Relaxed structures: Fm-3m MgS(100) on Cmcm InPO4(011)

4 cells of MgS(100) on 1 of InPO4(011), with [001] along [100]; the film is strained by +2.9% and +0.8% in the plane and −0.8% along its normal. The learned potential PET-MAD placed the film on the substrate, for up to three pairs of terminations. DFT then relaxed up to 6 Å on each side of the interface, with the rest of the substrate held and the rest of the film rigid, and the same atoms of each slab alone.

The interface (14 In, 28 Mg, 56 O, 14 P and 28 S atoms), relaxed in r2SCAN+rVV10:
140
Lattice="5.3292 0 0 0 10.4464 0 0 0 50.4" pbc="T T F"
O 5.328 4.18 7.528
O 1.257 1.244 7.688
O 4.07 1.232 7.684
O 0.009 9.505 7.748
P 0.001 0.572 8.235
In 2.669 2.312 8.744
In 0.004 7.877 8.912
P 0.001 4.443 8.971
O 5.325 5.956 9.4
O 1.295 3.84 9.694
O 4.036 3.837 9.696
O 5.327 0.655 9.766
O 1.402 8.657 10.306
O 3.932 8.653 10.307
O 2.662 6.526 10.361
O 2.663 1.143 10.47
P 2.665 7.945 10.887
In 2.667 4.654 11.264
In 0.001 9.955 11.445
P 2.664 1.433 11.945
O 2.662 2.891 12.346
O 2.664 8.177 12.374
O 1.401 0.749 12.566
O 3.929 0.75 12.564
O 1.279 5.571 12.811
O 4.051 5.573 12.81
O 5.327 3.448 12.956
O 0 8.592 13.026
P 0 4.889 13.424
In 0 1.637 13.971
In 2.665 6.86 13.971
P 0 8.831 14.518
O 0 5.129 14.917
O 0 10.268 14.989
O 1.273 8.14 15.108
O 4.056 8.14 15.108
O 1.392 2.559 15.414
O 3.937 2.559 15.414
O 2.665 0.432 15.533
O 2.665 5.571 15.605
P 2.665 1.868 16.004
In 0 3.839 16.551
In 2.665 9.063 16.551
P 2.665 5.811 17.097
O 2.665 2.108 17.496
O 2.665 7.247 17.568
O 1.392 5.119 17.688
O 3.937 5.119 17.688
O 1.273 9.985 17.993
O 4.056 9.985 17.993
O 0 7.858 18.113
O 0 2.55 18.185
P 0 9.294 18.583
In 2.665 0.819 19.13
In 0 6.042 19.13
P 0 2.79 19.677
O 0 9.561 20.076
O 0 4.223 20.154
O 1.271 2.084 20.262
O 4.058 2.083 20.262
O 2.665 4.84 20.593
O 1.392 6.98 20.558
O 3.938 6.98 20.558
O 2.665 10.016 20.823
P 2.665 6.261 21.14
In 2.665 3.044 21.647
In 0.001 8.286 21.695
P 2.665 10.267 22.319
O 2.665 6.405 22.635
O 2.665 1.265 22.774
O 1.389 9.574 22.92
O 3.942 9.574 22.92
O 1.278 3.89 23.088
O 4.053 3.889 23.089
O 0 6.974 23.242
O 0.001 1.787 23.398
P 0.001 3.262 23.749
In 2.666 5.066 24.301
In 0.001 10.425 24.395
P 0.001 7.042 24.751
O 0.001 3.657 25.188
O 1.305 6.373 25.254
O 4.027 6.373 25.255
O 0.002 8.495 25.312
S 0.003 0.914 26.718
S 2.667 3.801 26.828
Mg 2.667 6.568 27.032
Mg 0.003 4.033 27.096
Mg 2.668 1.16 27.284
S 2.667 9.067 27.306
Mg 0.003 8.84 27.366
S 0.003 6.402 27.768
S 2.668 1.264 29.791
S 0.003 3.657 29.786
Mg 2.668 8.971 29.833
Mg 2.668 3.863 29.861
Mg 0.003 1.176 30.024
S 2.668 6.383 29.997
S 0.003 9.129 29.951
Mg 0.003 6.403 30.081
S 0.003 1.189 32.509
Mg 2.668 1.189 32.509
Mg 0.003 3.8 32.509
S 2.668 3.8 32.509
S 0.003 6.412 32.509
Mg 2.668 6.412 32.509
Mg 0.003 9.024 32.509
S 2.668 9.024 32.509
Mg 0.003 1.189 35.078
S 2.668 1.189 35.078
S 0.003 3.8 35.078
Mg 2.668 3.8 35.078
Mg 0.003 6.412 35.078
S 2.668 6.412 35.078
S 0.003 9.024 35.078
Mg 2.668 9.024 35.078
S 0.003 1.189 37.646
Mg 2.668 1.189 37.646
Mg 0.003 3.8 37.646
S 2.668 3.8 37.646
S 0.003 6.412 37.646
Mg 2.668 6.412 37.646
Mg 0.003 9.024 37.646
S 2.668 9.024 37.646
S 2.667 1.186 40.185
S 0.003 3.798 40.185
S 2.667 6.409 40.185
S 0.003 9.021 40.185
Mg 0.007 1.188 40.259
Mg 2.672 3.8 40.259
Mg 0.007 6.412 40.259
Mg 2.672 9.023 40.259
Mg 2.668 1.189 42.671
Mg 0.004 3.8 42.671
Mg 2.668 6.412 42.671
Mg 0.004 9.024 42.671
S 0.004 1.186 42.849
S 2.668 3.798 42.849
S 0.004 6.41 42.849
S 2.668 9.021 42.849

The strained slab of Fm-3m MgS(100) alone (28 Mg and 28 S atoms), relaxed in r2SCAN+rVV10:
56
Lattice="5.3292 0 0 0 10.4464 0 0 0 28.8" pbc="T T F"
S 0.01 1.105 6.616
S 2.675 3.717 6.616
S 0.01 6.328 6.616
S 2.675 8.94 6.616
Mg 2.674 1.106 6.797
Mg 0.01 3.717 6.797
Mg 2.674 6.329 6.797
Mg 0.01 8.941 6.797
Mg 0.01 1.107 9.217
Mg 2.675 3.718 9.217
Mg 0.01 6.33 9.217
Mg 2.675 8.941 9.217
S 2.675 1.106 9.281
S 0.01 3.718 9.281
S 2.675 6.33 9.281
S 0.01 8.941 9.281
S 0.01 1.109 11.832
Mg 2.675 1.109 11.832
Mg 0.01 3.721 11.832
S 2.675 3.721 11.832
S 0.01 6.332 11.832
Mg 2.675 6.332 11.832
Mg 0.01 8.944 11.832
S 2.675 8.944 11.832
Mg 0.01 1.109 14.4
S 2.675 1.109 14.4
S 0.01 3.721 14.4
Mg 2.675 3.721 14.4
Mg 0.01 6.332 14.4
S 2.675 6.332 14.4
S 0.01 8.944 14.4
Mg 2.675 8.944 14.4
S 0.01 1.109 16.969
Mg 2.675 1.109 16.969
Mg 0.01 3.721 16.969
S 2.675 3.721 16.969
S 0.01 6.332 16.969
Mg 2.675 6.332 16.969
Mg 0.01 8.944 16.969
S 2.675 8.944 16.969
S 2.674 1.107 19.508
S 0.01 3.718 19.508
S 2.674 6.33 19.508
S 0.01 8.941 19.508
Mg 0.014 1.109 19.581
Mg 2.679 3.72 19.581
Mg 0.014 6.332 19.581
Mg 2.679 8.944 19.581
Mg 2.675 1.109 21.993
Mg 0.011 3.721 21.993
Mg 2.675 6.332 21.993
Mg 0.011 8.944 21.993
S 0.011 1.107 22.171
S 2.675 3.718 22.171
S 0.011 6.33 22.171
S 2.675 8.941 22.171
